Relaxed structures: Fm-3m Au(111) on Fm-3m MgO(100)

6 cells of Au(111) on 5 of MgO(100), with [10-1] along [011]; the film is strained by +1.8% and −2.1% in the plane and +0.2% along its normal. The learned potential PET-MAD placed the film on the substrate, for up to three pairs of terminations. DFT then relaxed up to 6 Å on each side of the interface, with the rest of the substrate held and the rest of the film rigid, and the same atoms of each slab alone.

The interface (Au30Mg45O45), relaxed in r2SCAN+rVV10:
120
Lattice="2.9591 0 0 0 14.7953 0 0 0 43.2" pbc="T T F"
O 1.477 1.479 6.937
O 1.477 4.438 6.937
O 1.477 7.398 6.937
O 1.477 10.357 6.937
O 1.477 13.316 6.937
Mg 2.956 0 6.953
Mg 2.956 2.959 6.953
Mg 2.956 5.918 6.953
Mg 2.956 8.877 6.953
Mg 2.956 11.836 6.953
Mg 1.477 1.479 9.041
Mg 1.477 4.438 9.041
Mg 1.477 7.398 9.041
Mg 1.477 10.357 9.041
Mg 1.477 13.316 9.041
O 2.956 -0.001 9.059
O 2.956 2.958 9.059
O 2.956 5.918 9.059
O 2.956 8.877 9.059
O 2.956 11.836 9.059
Mg 2.957 0 11.135
Mg 2.957 2.959 11.135
Mg 2.957 5.918 11.135
Mg 2.957 8.877 11.135
Mg 2.957 11.836 11.135
O 1.478 1.479 11.153
O 1.478 4.438 11.153
O 1.478 7.397 11.153
O 1.478 10.356 11.153
O 1.478 13.315 11.153
O 0 0 13.235
Mg 1.48 1.479 13.235
O 0 2.959 13.235
Mg 1.48 4.439 13.235
O 0 5.918 13.235
Mg 1.48 7.398 13.235
O 0 8.877 13.235
Mg 1.48 10.357 13.235
O 0 11.836 13.235
Mg 1.48 13.316 13.235
Mg 0 0 15.328
O 1.48 1.479 15.328
Mg 0 2.959 15.328
O 1.48 4.439 15.328
Mg 0 5.918 15.328
O 1.48 7.398 15.328
Mg 0 8.877 15.328
O 1.48 10.357 15.328
Mg 0 11.836 15.328
O 1.48 13.316 15.328
O 0 0 17.42
Mg 1.48 1.479 17.42
O 0 2.959 17.42
Mg 1.48 4.439 17.42
O 0 5.918 17.42
Mg 1.48 7.398 17.42
O 0 8.877 17.42
Mg 1.48 10.357 17.42
O 0 11.836 17.42
Mg 1.48 13.316 17.42
Mg 0 0 19.522
O 1.48 1.478 19.522
Mg 0 2.959 19.523
O 1.48 4.438 19.521
Mg 0 5.918 19.523
O 1.48 7.399 19.522
Mg 0 8.877 19.522
O 1.48 10.358 19.522
Mg 0 11.836 19.522
O 1.48 13.315 19.522
Mg 1.479 1.479 21.626
O 2.959 2.956 21.622
Mg 1.48 4.439 21.627
O 0.001 5.92 21.622
Mg 1.481 7.399 21.626
O 2.959 8.882 21.625
Mg 1.478 10.357 21.625
O 0 11.838 21.628
Mg 1.482 13.316 21.625
O 0.001 14.791 21.626
Mg 2.955 0.002 23.735
O 1.475 1.475 23.733
Mg 0.007 2.96 23.734
O 1.48 4.438 23.726
Mg 2.953 5.918 23.734
O 1.484 7.403 23.731
Mg 0.005 8.876 23.735
O 1.473 10.361 23.74
Mg 0 11.836 23.736
O 1.487 13.314 23.744
Au 0.733 0.817 26.61
Au 2.183 8.172 26.622
Au 0.74 10.642 26.579
Au 2.17 13.13 26.567
Au 2.185 3.277 26.652
Au 0.726 5.723 26.664
Au 2.204 1.566 29.031
Au 2.202 6.51 29.049
Au 0.711 8.983 29.019
Au 2.206 11.446 28.992
Au 0.708 13.902 28.997
Au 0.712 4.034 29.053
Au 0.719 2.337 31.394
Au 2.198 4.803 31.394
Au 0.719 7.269 31.394
Au 2.198 9.735 31.394
Au 0.719 12.2 31.394
Au 2.198 14.666 31.394
Au 0.72 0.681 33.77
Au 2.2 3.147 33.77
Au 0.72 5.613 33.77
Au 2.2 8.079 33.77
Au 0.72 10.544 33.77
Au 2.2 13.01 33.77
Au 2.201 1.498 36.204
Au 0.722 3.964 36.204
Au 2.201 6.43 36.204
Au 0.722 8.896 36.204
Au 2.201 11.362 36.204
Au 0.722 13.828 36.204

The strained slab of Fm-3m Au(111) alone (Au30), relaxed in r2SCAN+rVV10:
30
Lattice="2.9591 0 0 0 14.7953 0 0 0 23.04" pbc="T T F"
Au 0.72 0.808 6.758
Au 2.201 3.274 6.759
Au 0.721 5.74 6.759
Au 2.2 8.207 6.758
Au 0.72 10.672 6.756
Au 2.199 13.138 6.756
Au 2.2 1.597 9.158
Au 0.721 4.064 9.158
Au 2.201 6.531 9.158
Au 0.721 8.997 9.158
Au 2.201 11.462 9.157
Au 0.721 13.927 9.157
Au 0.722 2.381 11.527
Au 2.201 4.847 11.527
Au 0.722 7.313 11.527
Au 2.201 9.779 11.527
Au 0.722 12.245 11.527
Au 2.201 14.711 11.527
Au 0.723 0.725 13.903
Au 2.203 3.191 13.903
Au 0.723 5.657 13.903
Au 2.203 8.123 13.903
Au 0.723 10.589 13.903
Au 2.203 13.055 13.903
Au 2.205 1.543 16.337
Au 0.725 4.008 16.337
Au 2.205 6.474 16.337
Au 0.725 8.94 16.337
Au 2.205 11.406 16.337
Au 0.725 13.872 16.337
